Relaxed structures from a DFT study of the aqueous equilibrium [RuF2(OH)2(H2O)2] + HF ⇌ [RuF3(OH)(H2O)2] + H2O

They can include metastable forms and fragments. Learned potentials proposed many of the starting structures.

A dissolved species (3 F, 5 H, 3 O and 1 Ru atoms, triplet), relaxed in B3LYP-D4 in a continuum of water:
12
pbc="F F F"
Ru -0.435 -0.071 0.048
F -0.036 -1.907 0.315
F -2.053 -0.53 -0.894
F -0.695 1.768 -0.347
O 1.285 0.449 1.083
O 0.67 -0.228 -1.775
O -1.387 0.054 1.692
H 1.262 0.281 2.043
H 2.126 0.088 0.75
H 0.144 -0.103 -2.585
H 1.444 0.357 -1.86
H -2.324 -0.158 1.532

A dissolved species (3 F, 5 H, 3 O and 1 Ru atoms, triplet), relaxed in B3LYP-D4 in a continuum of water:
12
pbc="F F F"
Ru 0.164 0.439 0.335
F 1.597 1.538 1.006
F 0.454 1.067 -1.435
F -0.071 -0.368 2.037
O -1.36 -0.778 -0.379
O -1.03 1.87 0.745
O 1.59 -1.099 -0.057
H -2.143 -0.334 -0.751
H -1.093 -1.461 -1.021
H -1.954 1.651 0.533
H 1.355 -1.735 -0.755
H 2.491 -0.791 -0.258

A dissolved species (3 F, 5 H, 3 O and 1 Ru atoms, singlet), relaxed in B3LYP-D4 in a continuum of water:
12
pbc="F F F"
Ru -0.007 -0.662 0.19
F 1.024 -2.087 1.107
F -0.501 0.131 1.837
F 1.052 -0.814 -1.372
O 1.694 0.708 0.606
O -1.18 0.793 -0.799
O -1.329 -1.87 -0.099
H 1.436 1.47 1.153
H 2.07 1.087 -0.208
H -1.413 1.554 -0.237
H -2.087 -1.479 -0.584
H -0.759 1.17 -1.592

A dissolved species (3 F, 7 H, 4 O and 1 Ru atoms, singlet), relaxed in B3LYP-D4 in a continuum of water:
15
pbc="F F F"
Ru -0.279 -0.052 0.153
F 1.524 0.19 -0.667
F -1.759 -0.731 -0.953
F -0.541 -1.344 1.599
O -0.433 1.5 -1.344
O -1.53 1.07 0.986
O 0.437 -1.982 -0.705
O 1.019 0.739 1.673
H -1.188 1.268 -1.916
H 0.357 1.458 -1.913
H -1.373 1.118 1.946
H 1.129 -1.77 -1.357
H -0.32 -2.317 -1.22
H 1.034 0.094 2.405
H 1.924 0.758 1.312

A dissolved species (3 F, 5 H, 3 O and 1 Ru atoms, singlet), relaxed in B3LYP-D4 in a continuum of water:
12
pbc="F F F"
Ru -0.564 0.408 0.211
F 0.799 1.763 0.259
F -1.199 0.641 2.012
F -1.97 1.566 -0.42
O 0.959 -0.773 1.096
O -1.257 -1.233 -0.255
O 0.087 0.372 -1.829
H 1.17 -0.467 1.997
H 1.804 -0.78 0.612
H -1.051 -1.926 0.405
H 0.353 -0.511 -2.143
H 0.87 0.94 -1.945

A dissolved species with 12 outer waters (3 F, 29 H, 15 O and 1 Ru atoms, triplet), relaxed in B3LYP-D4 in a continuum of water:
48
pbc="F F F"
Ru -1.876 -0.087 -0.634
F -1.167 -1.887 -0.787
F -3.437 -0.627 -1.685
F -2.501 1.697 -0.546
O -0.251 0.407 0.472
O -0.909 0.48 -2.367
O -2.82 -0.555 0.977
H -0.37 0.155 1.448
H 0.646 0.035 0.142
H -0.793 -0.17 -3.132
H -0.123 1.1 -2.324
H -3.634 -1.041 0.758
O 0.87 2.996 0.416
H 1.803 2.675 0.495
H 0.341 2.175 0.495
O -0.903 -0.296 2.88
H -0.883 0.494 3.482
H -1.818 -0.37 2.529
O -0.809 1.932 4.411
H -0.426 2.677 3.88
H -0.231 1.847 5.184
O 0.148 4.002 2.885
H 0.923 4.431 3.279
H 0.45 3.689 1.996
O 2.534 -2.454 1.482
H 1.572 -2.649 1.631
H 2.868 -2.154 2.341
O 2.03 -0.505 -0.319
H 2.292 -1.181 0.362
H 1.854 -1.036 -1.129
O 1.021 2.282 -2.313
H 0.981 2.668 -1.409
H 1.916 1.916 -2.385
O -0.577 -1.268 -4.284
H -1.432 -1.755 -4.181
H 0.083 -1.791 -3.782
O 1.098 -2.261 -2.283
H 0.294 -2.299 -1.725
H 1.499 -3.141 -2.225
O -0.164 -2.812 1.727
H -0.384 -2.042 2.287
H -0.511 -2.564 0.848
O -3.077 -2.294 -3.793
H -3.252 -1.732 -3.006
H -3.11 -3.205 -3.463
O 3.365 1.853 0.272
H 3.872 1.684 1.08
H 3 0.977 0.009
